Relaxed structures from a DFT study of interstitial H in amorphous In-Zn oxide (In:Zn = 5:1)

They can include metastable forms and reference structures, such as a clean host or a free molecule. Learned potentials proposed many of the starting structures, and made any amorphous part.

A periodic cell (In60O102Zn12), relaxed in r2SCAN:
174
Lattice="13.2382 0 0 0 13.2382 0 0 0 13.2382" pbc="T T T"
O 1.102 0.555 0.064
O 7.391 2.152 0.161
In 11.017 1.621 0.31
Zn 7.29 8.203 0.269
In 12.961 12.188 0.313
O 1.975 8.251 0.413
O 12.249 8.542 0.43
In 5.613 1.248 0.457
O 5.979 6.713 0.566
In 5.277 11.14 0.699
Zn 8.03 12.61 0.704
In 2.192 10.218 0.759
O 10.6 6.143 0.938
In 4.005 7.586 0.925
O 10.194 3.344 1.085
O 11.202 11.334 1.077
O 1.841 3.177 1.283
In 3.534 4.394 1.327
In 0.597 7.085 1.444
O 9.301 0.572 1.529
O 4.633 13.012 1.6
O 12.163 0.588 1.725
O 2.596 6.132 1.715
O 4.144 9.652 1.667
O 7.956 4.722 1.856
O 0.723 11.006 1.912
In 0.764 1.545 2.055
In 8.305 2.587 2.093
O 13.156 5.208 2.133
Zn 9.643 7.361 2.092
O 10.02 9.269 2.117
O 7.101 11.443 2.113
O 7.755 7.947 2.216
In 12.135 9.704 2.247
In 11.166 4.628 2.497
In 6.601 6.15 2.571
O 6.279 1.882 2.693
In 10.665 12.604 2.777
O 4.835 7.355 3.026
In 8.208 9.878 3.137
O 4.647 4.611 3.157
O 12.995 8.025 3.322
In 5.904 12.982 3.275
O 12.843 2.888 3.407
O 1.535 0.304 3.472
O 10.154 6.203 3.618
O 9.892 3.412 3.735
O 12.137 11.29 3.715
In 4.516 9.366 3.792
In 4.557 2.72 3.944
In 0.84 4.544 3.998
O 2.415 9.724 3.965
In 1.068 11.482 3.971
O 9.518 11.125 4.249
O 4.847 11.368 4.348
O 10.245 0.594 4.362
O 4.517 0.803 4.615
In 4.004 6.215 4.59
Zn 11.636 7.003 4.621
O 6.725 9.447 4.555
O 2.41 3.169 4.7
In 11.354 2.254 4.81
O 6.906 5.929 4.774
O 1.902 6.317 4.813
In 8.954 4.955 4.87
In 1.185 8.387 4.914
O 7.192 13.072 5.012
O 12.532 5.351 5.191
In 1.488 1.195 5.37
In 11.302 10.35 5.424
Zn 3.724 12.458 5.547
Zn 6.631 7.772 5.637
O 4.515 8.063 5.619
O 10.784 8.386 5.633
O 0.188 10.096 5.653
In 9.237 12.662 5.713
O 7.921 3.319 5.808
O 1.881 12.273 5.779
O 12.766 1.136 5.88
In 6.367 11.132 5.86
O 5.115 3.103 5.974
In 6.014 1.17 6.217
Zn 6.45 4.522 6.249
O 3.836 5.486 6.682
O 9.86 5.475 6.67
O 11.014 2.934 6.831
In 3.2 3.441 6.922
O 5.102 12.594 6.931
O 1.701 8.18 7.036
O 11.165 11.758 6.956
O 2.7 1.469 7.078
In 11.918 4.796 7.143
In 1.837 6.15 7.127
O 7.821 7.999 7.076
O 8.105 11.399 7.051
O 9.582 0.775 7.335
O 1.131 4.225 7.331
In 9.858 7.468 7.342
In 0.888 11.145 7.349
In 8.955 2.804 7.506
In 3.729 8.877 7.469
O 5.555 9.953 7.49
In 11.784 0.672 7.684
O 6.997 1.451 7.995
O 11.952 6.82 7.959
O 6.621 5.051 8.051
In 7.593 9.66 8.307
O 2.734 10.676 8.327
O 0.392 12.949 8.272
O 9.753 9.252 8.627
In 8.174 12.98 8.622
O 12.993 9.994 8.719
In 4.816 5.657 8.811
In 4.771 11.559 8.795
In 2.232 0.572 8.897
O 4.209 7.609 8.997
In 11.132 10.765 8.97
O 3.493 4.022 9.097
In 0.072 7.975 9.071
O 12.278 4.364 9.304
O 1.426 6.296 9.338
O 9.399 6.634 9.437
O 6.829 11.534 9.418
Zn 5.735 1.341 9.494
O 9.004 3.466 9.492
In 1.184 4.151 9.534
O 9.954 12.289 9.5
O 4.211 0.206 9.583
O 11.816 1.461 9.649
In 7.85 5.31 9.723
Zn 11.235 5.962 9.863
O 1.621 2.163 10.182
O 7.395 9.034 10.322
O 4.385 10.22 10.418
O 5.828 2.926 10.518
In 10.982 3.186 10.548
O 6.051 6.247 10.516
O 7.841 0.58 10.553
In 9.585 8.4 10.601
O 1.256 8.691 10.724
In 2.285 10.549 10.702
O 1.719 12.674 10.678
O 11.816 7.596 10.784
In 5.306 8.323 10.761
In 0.059 1 11.101
In 3.844 3.28 11.185
O 10.975 10.051 11.208
In 9.784 13.106 11.325
In 7.753 2.516 11.355
In 7.046 11.017 11.4
O 2.099 4.548 11.539
In 2.002 6.839 11.471
O 10.706 5.021 11.624
O 9.809 1.957 11.844
O 7.771 4.652 11.815
Zn 12.781 9.268 11.818
O 3.928 7.324 12.026
O 11.732 13.221 12.156
O 12.568 2.727 12.317
Zn 5.981 5.445 12.32
O 0.741 10.743 12.377
In 2.864 13.224 12.361
O 3.994 1.617 12.463
O 8.857 11.52 12.477
Zn 11.639 6.692 12.582
O 9.056 8.209 12.637
O 0.328 6.157 12.716
O 6.167 9.583 12.715
O 3.436 11.304 12.736
O 6.373 12.56 12.78
O 4.705 4.156 12.952
In 0.631 4.14 13.083
In 9.243 4.893 13.213
In 10.146 9.927 13.192
